Relaxed surfaces of SnTeSc2Pt2 (P-4m2)

Miller indices refer to the conventional cell with roughly a = 4.5 Å, c = 6.3 Å. A slab's termination, or an adsorbate's site, needn't be the most stable one. Unless it was free, the lattice is the bulk crystal's, which may come from another functional.

A (112) slab (8 Pt, 8 Sc, 4 Sn and 4 Te atoms), relaxed in RPBE:
24
Lattice="6.4844 0 0 0 9.1365 0 0 0 21.779" pbc="T T F"
Sn 3.315 6.803 7.184
Te 3.322 2.205 7.35
Sc 0.084 2.271 7.622
Pt 1.579 4.567 7.615
Sc 0.032 6.768 7.563
Pt 1.626 9.021 7.659
Sc 3.218 4.517 9.679
Pt 4.839 6.794 9.733
Sc 3.197 9.107 9.727
Pt 4.865 2.264 9.779
Sn 6.43 4.527 9.785
Te 6.401 9.103 9.768
Sn 3.188 2.241 11.994
Pt 1.622 4.504 12
Te 3.159 6.802 12.011
Pt 1.597 9.11 12.046
Sc 6.46 2.251 12.1
Sc 6.439 6.798 12.052
Pt 4.868 6.883 14.12
Sc 3.275 0 14.216
Pt 4.821 2.2 14.164
Sc 3.326 4.497 14.157
Te 0.079 4.562 14.429
Sn 0.073 9.101 14.595

A (112) slab with H added as an adsorbate (1 H, 8 Pt, 8 Sc, 4 Sn and 4 Te atoms), relaxed in RPBE with the first 12 atoms held:
25
Lattice="6.4844 0 0 0 9.1365 0 0 0 21.779" pbc="T T F"
Sn 3.315 6.803 5.934
Te 3.322 2.205 6.1
Sc 0.032 6.768 6.313
Sc 0.084 2.271 6.372
Pt 1.579 4.567 6.365
Pt 1.626 9.021 6.409
Sc 3.218 4.517 8.429
Pt 4.865 2.264 8.529
Sn 6.43 4.527 8.535
Pt 4.839 6.794 8.483
Sc 3.197 9.107 8.477
Te 6.401 9.103 8.518
Sn 3.179 2.237 10.747
Pt 1.609 4.509 10.748
Te 3.167 6.803 10.725
Pt 1.588 9.102 10.795
Sc 6.457 2.259 10.854
Sc 6.413 6.805 10.853
Pt 4.803 2.194 12.915
Sc 3.233 4.509 12.964
Pt 4.743 6.885 13.04
Sc 3.241 9.096 12.977
Te 0.051 4.549 13.148
Sn 6.458 9.044 13.193
H 3.598 6.219 14.164

A (112) slab with H added as an adsorbate (1 H, 8 Pt, 8 Sc, 4 Sn and 4 Te atoms), relaxed in RPBE with the first 12 atoms held:
25
Lattice="6.4844 0 0 0 9.1365 0 0 0 21.779" pbc="T T F"
Sn 3.315 6.803 5.934
Te 3.322 2.205 6.1
Sc 0.032 6.768 6.313
Sc 0.084 2.271 6.372
Pt 1.579 4.567 6.365
Pt 1.626 9.021 6.409
Sc 3.218 4.517 8.429
Pt 4.865 2.264 8.529
Sn 6.43 4.527 8.535
Pt 4.839 6.794 8.483
Sc 3.197 9.107 8.477
Te 6.401 9.103 8.518
Sn 3.183 2.231 10.744
Sc 6.463 2.285 10.832
Pt 1.611 4.503 10.753
Te 3.149 6.812 10.759
Sc 6.436 6.768 10.787
Pt 1.55 9.114 10.818
Pt 4.798 2.225 12.933
Sc 3.268 4.482 12.928
Pt 4.823 6.844 12.88
Sc 3.215 9.133 13.001
Sn 6.382 9.095 13.139
Te 0.014 4.557 13.215
H 1.475 9.006 14.223

A (113) slab (20 Pt, 20 Sc, 10 Sn and 10 Te atoms), relaxed in RPBE:
60
Lattice="6.4844 0 0 0 23.3268 0 0 0 23.8461" pbc="T T F"
Te 3.285 1.611 7.4
Sc 0.255 1.749 7.781
Pt 4.949 15.922 8.014
Sn 0.148 18.072 8.015
Pt 1.574 4.085 8.122
Sn 3.308 6.324 8.14
Sc 0.011 6.203 8.491
Sc 3.316 17.853 8.457
Pt 4.867 20.078 8.894
Pt 1.595 8.38 9.048
Te 0.054 22.344 9.076
Te 3.261 10.692 9.165
Sc 3.256 22.493 9.258
Sc 6.474 10.688 9.412
Pt 4.933 1.317 9.769
Pt 1.51 12.893 9.817
Sn 3.174 15.09 9.944
Sc 3.236 3.524 10.105
Sc 6.455 15.221 10.061
Sn 6.443 3.573 10.24
Pt 1.595 17.436 10.498
Pt 4.824 5.767 10.633
Te 3.166 19.738 10.993
Sc 6.446 19.684 10.957
Te 6.368 8.036 11.118
Sc 3.167 8.067 11.117
Pt 1.63 21.974 11.459
Pt 4.8 10.282 11.582
Sc 0.04 0.848 11.923
Sn 3.254 0.848 11.923
Sc 3.165 12.512 11.923
Sn 6.353 12.512 11.923
Pt 4.8 14.741 12.264
Pt 1.63 3.049 12.387
Sc 3.167 16.956 12.729
Te 6.368 16.987 12.728
Te 3.166 5.285 12.854
Sc 6.446 5.339 12.889
Pt 4.824 19.256 13.213
Pt 1.595 7.587 13.348
Sn 6.443 21.45 13.606
Sc 3.236 21.499 13.741
Sc 6.455 9.802 13.785
Sn 3.174 9.933 13.902
Pt 1.51 12.13 14.029
Pt 4.933 0.379 14.077
Sc 6.474 14.335 14.434
Sc 3.256 2.53 14.588
Te 3.261 14.331 14.681
Te 0.054 2.679 14.771
Pt 1.595 16.643 14.798
Pt 4.867 4.946 14.952
Sc 3.316 7.17 15.389
Sc 0.011 18.821 15.355
Sn 3.308 18.699 15.706
Pt 1.574 20.938 15.724
Sn 0.148 6.951 15.831
Pt 4.949 9.101 15.832
Sc 0.255 23.274 16.065
Te 3.285 0.085 16.446

A (113) slab with H added as an adsorbate (1 H, 20 Pt, 20 Sc, 10 Sn and 10 Te atoms), relaxed in RPBE with the first 38 atoms held:
61
Lattice="6.4844 0 0 0 23.3268 0 0 0 23.8461" pbc="T T F"
Te 3.285 1.611 6.15
Sc 0.255 1.749 6.531
Pt 4.949 15.922 6.764
Sn 0.148 18.072 6.765
Pt 1.574 4.085 6.872
Sn 3.308 6.324 6.89
Sc 0.011 6.203 7.241
Sc 3.316 17.853 7.207
Pt 4.867 20.078 7.644
Pt 1.595 8.38 7.798
Te 0.054 22.344 7.826
Te 3.261 10.692 7.915
Sc 3.256 22.493 8.008
Sc 6.474 10.688 8.162
Pt 4.933 1.317 8.519
Pt 1.51 12.893 8.567
Sn 3.174 15.09 8.694
Sc 6.455 15.221 8.811
Sc 3.236 3.524 8.855
Sn 6.443 3.573 8.99
Pt 1.595 17.436 9.248
Pt 4.824 5.767 9.383
Te 3.166 19.738 9.743
Sc 6.446 19.684 9.707
Te 6.368 8.036 9.868
Sc 3.167 8.067 9.867
Pt 1.63 21.974 10.209
Pt 4.8 10.282 10.332
Sc 0.04 0.848 10.673
Sn 3.254 0.848 10.673
Sc 3.165 12.512 10.673
Sn 6.353 12.512 10.673
Pt 4.8 14.741 11.014
Pt 1.63 3.049 11.137
Sc 3.167 16.956 11.479
Te 6.368 16.987 11.478
Te 3.166 5.285 11.604
Sc 6.446 5.339 11.639
Pt 4.826 19.253 11.956
Pt 1.595 7.586 12.097
Sn 6.44 21.438 12.356
Sc 6.454 9.802 12.531
Sc 3.237 21.497 12.494
Sn 3.174 9.929 12.645
Pt 4.934 0.377 12.827
Pt 1.51 12.122 12.775
Sc 3.259 2.524 13.337
Sc 6.404 14.326 13.25
Te 3.25 14.332 13.383
Te 0.057 2.675 13.521
Pt 4.871 4.942 13.701
Pt 1.494 16.59 13.683
Sc 3.316 7.169 14.137
Sc 6.476 18.763 14.112
Sn 3.236 18.66 14.292
Pt 1.561 20.922 14.467
Sn 0.145 6.951 14.579
Pt 4.945 9.1 14.581
H 0.343 15.833 14.737
Sc 0.258 23.267 14.813
Te 3.284 0.075 15.192

A (113) slab with H added as an adsorbate (1 H, 20 Pt, 20 Sc, 10 Sn and 10 Te atoms), relaxed in RPBE with the first 38 atoms held:
61
Lattice="6.4844 0 0 0 23.3268 0 0 0 23.8461" pbc="T T F"
Te 3.285 1.611 6.15
Sc 0.255 1.749 6.531
Pt 4.949 15.922 6.764
Sn 0.148 18.072 6.765
Pt 1.574 4.085 6.872
Sn 3.308 6.324 6.89
Sc 0.011 6.203 7.241
Sc 3.316 17.853 7.207
Pt 4.867 20.078 7.644
Pt 1.595 8.38 7.798
Te 0.054 22.344 7.826
Te 3.261 10.692 7.915
Sc 3.256 22.493 8.008
Sc 6.474 10.688 8.162
Pt 4.933 1.317 8.519
Pt 1.51 12.893 8.567
Sn 3.174 15.09 8.694
Sc 6.455 15.221 8.811
Sc 3.236 3.524 8.855
Sn 6.443 3.573 8.99
Pt 1.595 17.436 9.248
Pt 4.824 5.767 9.383
Te 3.166 19.738 9.743
Sc 6.446 19.684 9.707
Te 6.368 8.036 9.868
Sc 3.167 8.067 9.867
Pt 1.63 21.974 10.209
Pt 4.8 10.282 10.332
Sc 0.04 0.848 10.673
Sn 3.254 0.848 10.673
Sc 3.165 12.512 10.673
Sn 6.353 12.512 10.673
Pt 4.8 14.741 11.014
Pt 1.63 3.049 11.137
Sc 3.167 16.956 11.479
Te 6.368 16.987 11.478
Te 3.166 5.285 11.604
Sc 6.446 5.339 11.639
Pt 4.826 19.258 11.965
Pt 1.574 7.58 12.118
Sn 6.445 21.454 12.357
Sc 6.469 9.817 12.529
Sc 3.238 21.501 12.491
Sn 3.213 9.907 12.666
Pt 4.932 0.382 12.83
Pt 1.521 12.113 12.77
Sc 0.01 14.327 13.173
Sc 3.253 2.532 13.344
Te 3.273 14.327 13.432
Te 0.053 2.693 13.519
Pt 1.604 16.643 13.549
Pt 4.848 4.974 13.716
Sc 3.297 7.187 14.149
Sc 0.018 18.823 14.103
Sn 3.312 18.702 14.458
Pt 1.577 20.941 14.475
Sn 0.214 6.85 14.607
Pt 4.989 9.117 14.662
Sc 0.26 23.279 14.814
Te 3.288 0.088 15.197
H 5.935 8.831 15.952

A (110) slab (6 Pt, 6 Sc, 3 Sn and 3 Te atoms), relaxed in RPBE:
18
Lattice="6.4365 0 0 0 6.4844 0 0 0 24.6266" pbc="T T F"
Pt 1.611 4.841 7.879
Sn 6.298 3.099 8.888
Te 3.354 0.156 8.994
Sc 3.215 3.244 9.134
Sc 0.014 6.481 9.208
Pt 1.571 1.639 10.732
Pt 4.871 4.845 10.725
Sn 0 0.005 12.313
Sc 0 3.248 12.313
Te 3.218 3.257 12.313
Sc 3.218 6.482 12.313
Pt 4.866 1.639 13.895
Pt 1.566 4.845 13.902
Sc 6.423 6.481 15.419
Sc 3.222 3.244 15.492
Te 3.082 0.156 15.633
Sn 0.139 3.099 15.738
Pt 4.825 4.841 16.747

A (110) slab with H added as an adsorbate (1 H, 6 Pt, 6 Sc, 3 Sn and 3 Te atoms), relaxed in RPBE with the first 11 atoms held:
19
Lattice="6.4365 0 0 0 6.4844 0 0 0 24.6266" pbc="T T F"
Pt 1.611 4.841 6.629
Sn 6.298 3.099 7.638
Te 3.354 0.156 7.744
Sc 3.215 3.244 7.884
Sc 0.014 6.481 7.958
Pt 1.571 1.639 9.482
Pt 4.871 4.845 9.475
Sn 0 0.005 11.063
Sc 0 3.248 11.063
Te 3.218 3.257 11.063
Sc 3.218 6.482 11.063
Pt 4.855 1.611 12.654
Pt 1.562 4.866 12.663
Sc 6.421 6.472 14.201
Te 3.124 0.103 14.322
Sc 3.13 3.148 14.362
Sn 0.038 3.202 14.377
Pt 4.693 4.761 15.534
H 3.468 3.754 16.343

A (110) slab with H added as an adsorbate (1 H, 6 Pt, 6 Sc, 3 Sn and 3 Te atoms), relaxed in RPBE with the first 11 atoms held:
19
Lattice="6.4365 0 0 0 6.4844 0 0 0 24.6266" pbc="T T F"
Pt 1.611 4.841 6.629
Sn 6.298 3.099 7.638
Te 3.354 0.156 7.744
Sc 3.215 3.244 7.884
Sc 0.014 6.481 7.958
Pt 1.571 1.639 9.482
Pt 4.871 4.845 9.475
Sn 0 0.005 11.063
Sc 0 3.248 11.063
Te 3.218 3.257 11.063
Sc 3.218 6.482 11.063
Pt 4.86 1.609 12.659
Pt 1.552 4.862 12.683
Sc 6.405 6.473 14.184
Sc 3.104 3.125 14.327
Te 3.177 0.047 14.352
Sn 0.05 3.138 14.4
Pt 4.586 4.67 15.67
H 4.669 3.544 16.828
